Relaxed surfaces of Zr3CdO (Cmcm)

Miller indices refer to the conventional cell with roughly a = 3.4 Å, b = 11.6 Å, c = 9.3 Å. A slab's termination, or an adsorbate's site, needn't be the most stable one. Unless it was free, the lattice is the bulk crystal's, which may come from another functional.

A (130) slab (10 Cd, 10 O and 30 Zr atoms), relaxed in r2SCAN:
50
Lattice="7.708 0 0 0 9.2844 0 0 0 26.4844" pbc="T T F"
Cd 2.166 6.963 7.457
Zr 7.618 4.993 8.018
Zr 7.618 8.933 8.018
O 5.5 0.049 8.104
O 5.5 4.593 8.104
Zr 5.11 6.963 8.074
Cd 1.091 2.321 8.338
Zr 3.357 0.37 8.536
Zr 3.357 4.272 8.536
Zr 5.798 2.321 8.628
Cd 7.67 6.963 10.148
Zr 5.48 4.971 10.435
Zr 2.967 6.963 10.385
Zr 5.48 8.955 10.435
O 3.245 0.032 10.698
O 3.245 4.61 10.698
Zr 1.022 0.408 10.88
Zr 1.022 4.235 10.88
Zr 3.587 2.321 10.951
Cd 6.524 2.321 11.451
Cd 5.391 6.963 12.645
Zr 3.197 4.921 12.896
Zr 3.197 9.006 12.896
Zr 0.731 6.963 12.999
O 1.03 0 13.242
O 1.03 4.642 13.242
Zr 1.329 2.321 13.486
Zr 6.571 0.279 13.588
Zr 6.571 4.364 13.588
Cd 4.377 2.321 13.839
Cd 3.243 6.963 15.033
Zr 6.181 6.963 15.533
Zr 1.038 5.05 15.604
Zr 1.038 8.877 15.604
O 6.523 4.674 15.786
O 6.523 9.252 15.786
Zr 4.288 0.329 16.049
Zr 4.288 4.313 16.049
Zr 6.801 2.321 16.099
Cd 2.098 2.321 16.337
Zr 6.411 5.012 17.949
Zr 3.97 6.963 17.857
Zr 6.411 8.914 17.949
Cd 0.969 6.963 18.146
Zr 4.658 2.321 18.41
O 4.268 4.691 18.381
O 4.268 9.236 18.381
Zr 2.149 0.351 18.466
Zr 2.149 4.291 18.466
Cd 7.602 2.321 19.027

A (001) slab (4 Cd, 4 O and 12 Zr atoms), relaxed in r2SCAN with the first 10 atoms held:
20
Lattice="3.3821 0 0 1.6911 5.8031 0 0 0 31.5496" pbc="T T F"
Cd 3.382 2.882 12.142
Zr 1.691 5.394 12.142
Zr 1.691 1.454 14.161
O 0 0 14.463
Zr 3.382 4.349 14.765
Zr 3.382 0.409 16.784
Cd 1.691 2.921 16.784
Zr 3.382 4.349 18.804
O 0 0 19.105
Zr 1.691 1.454 19.407
Cd 1.691 3.018 7.272
Zr 3.382 0.474 7.668
Zr 3.382 4.304 9.481
O 1.691 5.763 9.881
Zr 1.691 1.45 10.12
Cd 3.382 2.887 21.412
Zr 1.691 5.426 21.46
Zr 1.691 1.494 23.443
O 3.382 0.021 23.836
Zr 3.382 4.337 23.953

A (021) slab (12 Cd, 12 O and 36 Zr atoms), relaxed in r2SCAN:
60
Lattice="3.3821 0 0 0 21.8975 0 0 0 29.7627" pbc="T T F"
O 0 17.618 7.839
Zr 1.691 4.794 8.476
Cd 0 10.485 8.486
Zr 0 15.624 8.498
Cd 1.691 21.464 8.579
Zr 1.691 18.367 8.788
Zr 0 7.376 8.877
Zr 0 2.048 9.002
Zr 1.691 12.952 8.992
O 1.691 3.083 10.06
O 0 13.988 10.064
Zr 1.691 9.577 10.882
Zr 0 20.556 10.93
Zr 0 4.108 11.106
Zr 1.691 15.075 11.089
Cd 1.691 6.562 11.169
Cd 0 17.545 11.175
Zr 1.691 1.33 11.564
Zr 0 12.259 11.561
O 0 10.059 12.321
O 1.691 21.019 12.378
Zr 0 7.888 13.256
Zr 1.691 18.854 13.285
Cd 0 2.634 13.716
Zr 1.691 10.558 13.746
Cd 1.691 13.579 13.692
Zr 1.691 5.107 13.844
Zr 0 16.063 13.837
Zr 0 21.534 13.778
O 0 6.151 14.881
O 1.691 17.1 14.881
Zr 1.691 7.196 15.918
Zr 0 18.137 15.926
Zr 1.691 1.745 16.017
Cd 0 9.669 16.046
Zr 0 12.666 15.985
Cd 1.691 20.621 16.071
Zr 0 4.415 16.507
Zr 1.691 15.346 16.478
O 0 2.244 17.442
O 1.691 13.181 17.385
Zr 0 0.044 18.202
Zr 1.691 10.973 18.199
Cd 1.691 5.741 18.593
Cd 0 16.655 18.588
Zr 0 8.195 18.657
Zr 1.691 19.126 18.674
Zr 0 13.644 18.833
Zr 1.691 2.726 18.881
O 1.691 9.22 19.703
O 0 20.212 19.698
Zr 0 10.255 20.761
Zr 1.691 21.248 20.771
Zr 0 4.927 20.886
Zr 1.691 15.834 20.974
Cd 1.691 12.736 21.183
Cd 0 1.818 21.277
Zr 1.691 7.509 21.286
Zr 0 18.576 21.265
O 0 16.582 21.924

A (131) slab (10 Cd, 10 O and 30 Zr atoms), relaxed in r2SCAN with the first 20 atoms held:
50
Lattice="7.708 0 0 2.226 9.6272 0 0 0 26.7896" pbc="T T F"
Zr 7.69 8.073 11.153
O 5.482 8.28 11.538
Zr 3.274 8.488 11.923
Zr 3.564 0.82 12.411
Zr 5.464 3.505 12.541
Cd 6.568 0.72 12.778
O 3.256 3.13 12.766
Cd 7.651 5.54 12.753
Zr 1.048 2.755 12.991
Zr 2.948 5.44 13.12
Zr 5.464 7.399 13.609
O 3.256 7.607 13.994
Zr 8.756 7.814 14.378
Zr 1.338 0.147 14.867
Zr 3.238 2.831 14.996
Cd 4.342 0.046 15.234
O 1.03 2.457 15.221
Cd 5.425 4.867 15.209
Zr 6.53 2.082 15.446
Zr 8.43 4.766 15.576
Cd 3.404 2.06 7.662
Cd 4.352 6.96 7.732
Zr 8.114 2.343 7.803
O 7.644 4.572 7.8
Zr 2.124 4.88 7.808
Zr 5.503 4.141 8.199
Zr 7.298 6.747 8.369
Zr 2.146 8.744 8.774
O 7.696 8.9 9.05
Zr 5.502 9.235 9.504
Zr 5.805 1.439 9.797
Zr 7.682 4.198 10.159
Cd 2.165 6.225 10.348
Cd 1.064 1.356 10.406
Zr 3.248 3.381 10.45
O 5.462 3.792 10.355
Zr 5.176 6.137 10.631
Zr 3.266 6.683 16.139
O 8.751 6.944 16.415
Zr 6.495 7.22 16.824
Zr 9.111 9.124 17.25
Zr 0.972 2.251 17.419
Zr 4.367 1.413 17.754
O 6.509 1.727 17.776
Zr 6.268 4.038 17.828
Cd 4.325 9.131 17.773
Cd 3.219 4.13 17.939
Zr 8.621 6.039 18.379
O 6.462 5.961 18.794
Zr 4.469 6.533 18.976
